Relaxed structures: AlAs0.9375Sb0.0625/In0.375Al0.625As on AlAs0.9375Sb0.0625(001)

Each layer is strained to the substrate's lattice, and an alloy is one quasirandom cell.

A superlattice of the two layers (Al39As47In9Sb), relaxed in r2SCAN:
96
Lattice="8.0568 0 0 0 8.0568 0 0 0 34.9124" pbc="T T T"
Al 0 4.072 0.722
Al 4.028 4.074 0.747
Al 0 8.011 0.715
Al 4.028 8.009 0.714
As 2.01 4.059 2.144
As 6.046 4.059 2.144
As 2.016 8.024 2.13
As 6.04 8.024 2.13
Al 2.023 2.011 3.514
Al 6.034 2.011 3.514
Al 2.013 6.044 3.581
Al 6.044 6.044 3.581
As 0 2.013 4.906
As 4.028 2.013 4.951
As 0 6.044 4.988
As 4.028 6.043 4.992
Al 0 0.033 6.351
Al 4.028 0.008 6.388
Al 0 3.996 6.351
Al 4.028 4.02 6.388
As 1.993 0.026 7.78
As 6.064 0.026 7.78
As 1.994 4.002 7.784
As 6.062 4.002 7.784
Al 1.913 6.045 9.15
Al 6.144 6.045 9.15
Al 2.005 2.011 9.238
Al 6.051 2.011 9.238
As 4.028 2.003 10.647
As 0 2.012 10.664
As 0 6.045 10.677
Sb 4.028 6.052 10.663
Al 0 0.013 12.099
Al 4.028 3.92 12.15
Al 0 4.016 12.092
Al 4.028 0.106 12.187
As 2.008 3.995 13.529
As 6.049 3.995 13.529
As 1.992 0.033 13.561
As 6.065 0.033 13.561
Al 2.029 6.03 14.912
Al 6.028 6.03 14.912
Al 2.003 2.028 15.003
Al 6.053 2.028 15.003
As 0 5.953 16.274
As 4.028 6.045 16.342
As 4.028 2.012 16.427
As 0 2.099 16.405
Al 0 4.077 17.827
Al 4.028 4.066 17.803
Al 4.028 8.02 17.814
In 0 8.007 17.876
As 2.022 4.14 19.22
As 6.034 4.14 19.22
As 2.143 7.952 19.349
As 5.914 7.952 19.349
In 2.056 2.055 20.79
In 6.001 2.055 20.79
Al 2.053 6.005 20.809
Al 6.004 6.005 20.809
As 0 6.034 22.16
As 0 2.008 22.339
As 4.028 5.923 22.288
As 4.028 2.118 22.464
In 0 4.068 23.888
Al 4.028 4.062 23.889
In 0 8.004 23.884
In 4.028 8.01 23.884
As 2.124 4.044 25.413
As 5.933 4.044 25.413
As 2.015 8.049 25.53
As 6.042 8.049 25.53
Al 2.048 2.051 26.866
Al 6.009 2.051 26.866
Al 2.049 6.012 26.863
Al 6.008 6.012 26.863
As 0 2.133 28.23
As 0 5.922 28.186
As 4.028 6.041 28.313
As 4.028 2.02 28.352
Al 0 4.057 29.741
In 0 8.032 29.706
Al 4.028 8.032 29.75
Al 4.028 4.056 29.755
As 2.01 4.126 31.154
As 6.047 4.126 31.154
As 2.103 7.963 31.234
As 5.954 7.963 31.234
In 2.026 2.036 32.714
In 6.031 2.036 32.714
Al 2.027 6.024 32.707
Al 6.03 6.024 32.707
As 0 6.038 34.13
As 4.028 6.023 34.152
As 0 2.016 34.327
As 4.028 2.027 34.351
